Relaxed structures: Fm-3m SnF3(100) on Fd-3m Ge(100)

2 cells of SnF3(100) on 5 of Ge(100), with [010] along [01-3]; the film is strained by +3.0% and +3.0% in the plane and −0.5% along its normal. The learned potential PET-MAD placed the film on the substrate, for up to three pairs of terminations. DFT then relaxed up to 6 Å on each side of the interface, with the rest of the substrate held and the rest of the film rigid, and the same atoms of each slab alone.

The interface (60 F, 80 Ge, 10 H and 20 Sn atoms), relaxed in r2SCAN+rVV10:
170
Lattice="4.0008 8.0016 0 -8.0016 4.0008 0 0 0 57.6" pbc="T T F"
H -2.807 2.016 6.825
H -1.188 2.007 6.83
H -6.807 6.016 6.825
H -5.189 6.008 6.83
H -2.807 6.016 6.825
H -1.188 6.008 6.83
H 1.194 6.016 6.825
H 2.812 6.008 6.83
H -2.807 10.017 6.825
H -1.188 10.009 6.83
Ge -3.996 2.009 7.769
Ge 0.005 2.009 7.769
Ge -3.996 6.01 7.769
Ge 0.005 6.01 7.769
Ge -3.996 10.011 7.769
Ge 0.003 0.008 9.147
Ge -3.997 4.009 9.147
Ge 0.003 4.009 9.147
Ge -3.997 8.01 9.147
Ge 0.003 8.01 9.147
Ge -5.998 4.005 10.556
Ge -1.997 4.005 10.556
Ge 2.004 4.005 10.556
Ge -1.997 8.006 10.556
Ge 2.004 8.006 10.556
Ge -1.999 2.005 11.977
Ge -6 6.005 11.977
Ge -1.999 6.005 11.977
Ge 2.001 6.005 11.977
Ge -2 10.006 11.977
Ge -4.001 2 13.393
Ge 0 2 13.393
Ge -4.001 6.001 13.393
Ge 0 6.001 13.393
Ge -4.001 10.002 13.393
Ge 0 0 14.808
Ge -4.001 4.001 14.808
Ge 0 4.001 14.808
Ge -4.001 8.002 14.808
Ge 0 8.002 14.808
Ge -6.001 4.001 16.223
Ge -2 4.001 16.223
Ge 2 4.001 16.223
Ge -2 8.002 16.223
Ge 2 8.002 16.223
Ge -2 2 17.637
Ge -6.001 6.001 17.637
Ge -2 6.001 17.637
Ge 2 6.001 17.637
Ge -2 10.002 17.637
Ge -4.001 2 19.052
Ge 0 2 19.052
Ge -4.001 6.001 19.052
Ge 0 6.001 19.052
Ge -4.001 10.002 19.052
Ge 0 0 20.466
Ge -4.001 4.001 20.466
Ge 0 4.001 20.466
Ge -4.001 8.002 20.466
Ge 0 8.002 20.466
Ge -6.001 4.001 21.881
Ge -2 4.001 21.881
Ge 2 4.001 21.881
Ge -2 8.002 21.881
Ge 2 8.002 21.881
Ge -2 2 23.295
Ge -6.001 6.001 23.295
Ge -2 6.001 23.295
Ge 2 6.001 23.295
Ge -2 10.002 23.295
Ge 0.001 1.901 24.689
Ge -4.004 2.063 24.709
Ge -4.001 6.027 24.745
Ge 0.015 6.059 24.708
Ge -4.005 9.922 24.712
Ge 0.012 3.958 25.974
Ge 3.925 7.883 26.132
Ge 0.049 8.101 26.137
Ge -4.004 4.051 26.183
Ge -4.026 7.981 26.247
Ge -1.903 3.89 27.462
Ge -6.069 3.985 27.56
Ge 1.889 4.124 27.613
Ge -1.952 8.103 27.605
Ge 1.989 8.021 27.665
Ge -1.08 5.97 28.481
Ge 0.953 2.028 28.56
Ge -1.543 2.049 29.106
Ge 1.398 6.038 29.144
Ge -1.553 10.095 29.065
F -2.119 5.708 30.14
F -3.372 10.26 30.076
F -6.641 4.854 30.969
F 2.635 8.057 31.304
F -0.982 7.918 31.485
Sn 2.088 4.215 31.639
F -3.726 7.313 31.625
Sn 0.148 9.92 31.555
Sn -3.625 11.376 31.77
Sn -2.043 6.297 32.051
F -0.311 5.383 32.286
F -1.915 10.528 32.336
F -3.035 4.685 32.493
F -4.633 9.749 32.465
F -7.724 4.161 33.576
F -2.08 6.954 33.886
F -5.88 7.772 33.864
F 0.183 9.663 33.898
F -1.992 1.009 35.877
F -3.137 3.595 35.875
F 0.29 4.46 35.869
Sn -1.851 5.731 35.873
F -6.58 5.883 35.877
F -3.992 7.01 35.877
Sn -5.85 7.741 35.873
F -0.579 7.883 35.877
F -5.137 9.596 35.875
Sn 0.151 9.741 35.873
F -1.711 10.461 35.869
Sn -3.851 11.732 35.873
F -5.855 7.743 37.861
F 0.146 9.743 37.861
F -1.848 5.737 38.206
F -3.848 11.739 38.206
F -5.993 3.009 40.196
F -2.58 3.883 40.196
F 0.008 5.009 40.196
F -7.137 5.595 40.194
Sn -1.85 5.741 40.192
F -3.711 6.461 40.188
F -1.136 7.596 40.194
Sn -5.851 7.731 40.192
F 2.29 8.461 40.188
Sn 0.15 9.732 40.192
F -4.58 9.884 40.196
Sn -3.85 11.742 40.192
F -1.854 5.742 42.179
F -3.855 11.744 42.179
F -5.849 7.738 42.524
F 0.153 9.738 42.524
F -1.992 1.009 44.515
F -3.137 3.595 44.513
F 0.29 4.46 44.507
Sn -1.851 5.731 44.51
F -6.58 5.883 44.515
F -3.992 7.01 44.515
Sn -5.85 7.741 44.511
F -0.579 7.883 44.515
F -5.137 9.596 44.513
Sn 0.151 9.741 44.511
F -1.711 10.461 44.507
Sn -3.851 11.732 44.51
F -5.881 7.734 46.54
F 0.12 9.734 46.54
F -2.23 5.609 46.703
F 3.771 7.609 46.703
F -3.05 3.808 48.54
F -3.978 6.569 48.517
F 2.024 8.569 48.517
F -5.051 9.809 48.54
F -0.377 4.76 48.576
F -7.275 5.427 48.554
F -1.274 7.428 48.554
F -2.377 10.761 48.576
Sn -2.148 5.646 48.698
Sn -5.96 7.693 48.716
Sn 0.041 9.693 48.716
Sn -4.149 11.648 48.698
F -2.332 5.612 50.593
F 3.67 7.613 50.593

The strained slab of Fm-3m SnF3(100) alone (60 F and 20 Sn atoms), relaxed in r2SCAN+rVV10:
80
Lattice="4.0008 8.0016 0 -8.0016 4.0008 0 0 0 34.56" pbc="T T F"
F -2.007 6.199 6.963
F -4.3 10.035 7.579
F -6.983 4.727 7.857
F -0.861 7.996 8.79
F 2.347 8.244 8.839
Sn -5.477 8.295 8.805
Sn 0.018 9.916 8.764
Sn -1.841 6.176 8.856
Sn -3.88 11.427 8.921
F -0.077 5.335 8.973
F -3.536 7.345 9.004
F -2.868 4.54 9.183
F -2.051 10.501 9.199
F -4.682 9.895 10.04
F -7.529 4.267 10.676
F -1.779 6.471 10.82
F -5.793 7.6 10.899
F 0.206 9.672 10.876
F -3.077 3.494 12.906
F 0.35 4.359 12.899
Sn -1.791 5.63 12.903
F -6.521 5.782 12.907
F -3.932 6.909 12.907
Sn -5.79 7.64 12.903
F -0.519 7.783 12.907
F 2.069 8.909 12.907
F -5.077 9.495 12.906
Sn 0.211 9.641 12.903
F -1.651 10.361 12.899
Sn -3.791 11.631 12.903
F -5.795 7.642 14.891
F 0.206 9.643 14.891
F -1.788 5.637 15.236
F -3.788 11.638 15.236
F -2.52 3.782 17.226
F 0.068 4.909 17.226
F -7.077 5.494 17.224
Sn -1.79 5.64 17.222
F -3.651 6.36 17.218
F -1.076 7.495 17.224
Sn -5.791 7.63 17.222
F 2.35 8.36 17.218
Sn 0.21 9.631 17.222
F -4.52 9.783 17.226
F -1.932 10.91 17.226
Sn -3.79 11.641 17.222
F -1.794 5.642 19.21
F -3.795 11.643 19.21
F -5.789 7.637 19.555
F 0.212 9.637 19.555
F -3.077 3.494 21.543
F 0.35 4.359 21.537
Sn -1.791 5.63 21.541
F -6.521 5.782 21.545
F -3.932 6.909 21.545
Sn -5.79 7.64 21.541
F -0.519 7.783 21.545
F 2.069 8.909 21.545
F -5.077 9.495 21.543
Sn 0.211 9.641 21.541
F -1.651 10.361 21.537
Sn -3.791 11.631 21.541
F -5.821 7.633 23.57
F 0.18 9.634 23.57
F -2.17 5.508 23.733
F -4.171 11.509 23.733
F -3.917 6.468 25.547
F 2.084 8.469 25.547
F -2.99 3.707 25.57
F -0.317 4.659 25.607
F -7.215 5.326 25.584
F -1.214 7.327 25.584
F -4.991 9.709 25.57
F -2.317 10.66 25.607
Sn -2.088 5.545 25.728
Sn -5.9 7.592 25.747
Sn 0.101 9.592 25.747
Sn -4.088 11.547 25.728
F -2.272 5.511 27.624
F 3.73 7.512 27.624
